Relaxed crystal structures

IrCu3Al6 (P3m1), relaxed in r2SCAN:
{"group": "P3m1", "cell": {"a": 4.152, "c": 9.991}, "sites": [["Ir", "1a", 0, 0, 0], ["Cu", "1a", 0, 0, 0.4972], ["Cu", "1b", "1/3", "2/3", 0.1532], ["Cu", "1b", "1/3", "2/3", 0.6454], ["Al", "1a", 0, 0, 0.2513], ["Al", "1a", 0, 0, 0.7508], ["Al", "1b", "1/3", "2/3", 0.3959], ["Al", "1b", "1/3", "2/3", 0.8959], ["Al", "1c", "2/3", "1/3", 0.0486], ["Al", "1c", "2/3", "1/3", 0.5753]]}

Ti3ReCu (I4mm), relaxed in r2SCAN:
{"group": "I4mm", "cell": {"a": 3.123, "c": 15.558}, "sites": [["Ti", "2a", 0, 0, 0], ["Re", "2a", 0, 0, 0.5923], ["Ti", "2a", 0, 0, 0.1896], ["Ti", "2a", 0, 0, 0.8025], ["Cu", "2a", 0, 0, 0.3993]]}

Ti4Re3Cu (Im-3m), relaxed in r2SCAN:
{"group": "Im-3m", "cell": {"a": 6.182}, "sites": [["Cu", "2a", 0, 0, 0], ["Re", "6b", 0, 0.5, 0.5], ["Ti", "8c", 0.25, 0.25, 0.25]]}

Ti2Nb3Re2Cu (R-3m), relaxed in r2SCAN:
{"group": "R-3m", "cell": {"a": 4.451, "c": 22.148}, "sites": [["Cu", "3a", 0, 0, 0], ["Nb", "6c", 0, 0, 0.1228], ["Re", "6c", 0, 0, 0.2525], ["Ti", "6c", 0, 0, 0.372], ["Nb", "3b", 0, 0, 0.5]]}

Ti4Mo2IrCu (P4/mmm), relaxed in r2SCAN:
{"group": "P4/mmm", "cell": {"a": 4.385, "c": 6.231}, "sites": [["Cu", "1a", 0, 0, 0], ["Ir", "1d", 0.5, 0.5, 0.5], ["Mo", "1b", 0, 0, 0.5], ["Mo", "1c", 0.5, 0.5, 0], ["Ti", "4i", 0, 0.5, 0.2539]]}

Ti4NbOs2Cu (P4/mmm), relaxed in r2SCAN:
{"group": "P4/mmm", "cell": {"a": 4.401, "c": 6.24}, "sites": [["Cu", "1a", 0, 0, 0], ["Nb", "1d", 0.5, 0.5, 0.5], ["Os", "1b", 0, 0, 0.5], ["Os", "1c", 0.5, 0.5, 0], ["Ti", "4i", 0, 0.5, 0.2489]]}

Ti4VOs2Cu (P4/mmm), relaxed in r2SCAN:
{"group": "P4/mmm", "cell": {"a": 4.353, "c": 6.218}, "sites": [["Cu", "1a", 0, 0, 0], ["V", "1d", 0.5, 0.5, 0.5], ["Os", "1b", 0, 0, 0.5], ["Os", "1c", 0.5, 0.5, 0], ["Ti", "4i", 0, 0.5, 0.2501]]}

Ti4VOs2Cu (P4/mmm), no spin, relaxed in r2SCAN:
{"group": "P4/mmm", "cell": {"a": 4.351, "c": 6.152}, "sites": [["Cu", "1a", 0, 0, 0], ["V", "1d", 0.5, 0.5, 0.5], ["Os", "1b", 0, 0, 0.5], ["Os", "1c", 0.5, 0.5, 0], ["Ti", "4i", 0, 0.5, 0.2536]]}

Ti4Re3Cu (P4/mmm), relaxed in r2SCAN:
{"group": "P4/mmm", "cell": {"a": 3.13, "c": 12.151}, "sites": [["Cu", "1a", 0, 0, 0], ["Ti", "2h", 0.5, 0.5, 0.1277], ["Re", "2g", 0, 0, 0.2432], ["Ti", "2h", 0.5, 0.5, 0.3739], ["Re", "1b", 0, 0, 0.5]]}

Ti4NbOs2Cu (P4/mmm), relaxed in LDA:
{"group": "P4/mmm", "cell": {"a": 3.049, "c": 12.458}, "sites": [["Cu", "1a", 0, 0, 0], ["Ti", "2h", 0.5, 0.5, 0.1193], ["Os", "2g", 0, 0, 0.2381], ["Ti", "2h", 0.5, 0.5, 0.3604], ["Nb", "1b", 0, 0, 0.5]]}

Ti4NbOs2Cu (P4/mmm), relaxed in LDA:
{"group": "P4/mmm", "cell": {"a": 4.337, "c": 6.12}, "sites": [["Cu", "1a", 0, 0, 0], ["Nb", "1d", 0.5, 0.5, 0.5], ["Os", "1b", 0, 0, 0.5], ["Os", "1c", 0.5, 0.5, 0], ["Ti", "4i", 0, 0.5, 0.2489]]}

Ti2Nb3Re2Cu (P4/mmm), relaxed in r2SCAN:
{"group": "P4/mmm", "cell": {"a": 3.183, "c": 12.558}, "sites": [["Cu", "1a", 0, 0, 0], ["Ti", "2h", 0.5, 0.5, 0.1181], ["Re", "2g", 0, 0, 0.2356], ["Nb", "2h", 0.5, 0.5, 0.3614], ["Nb", "1b", 0, 0, 0.5]]}
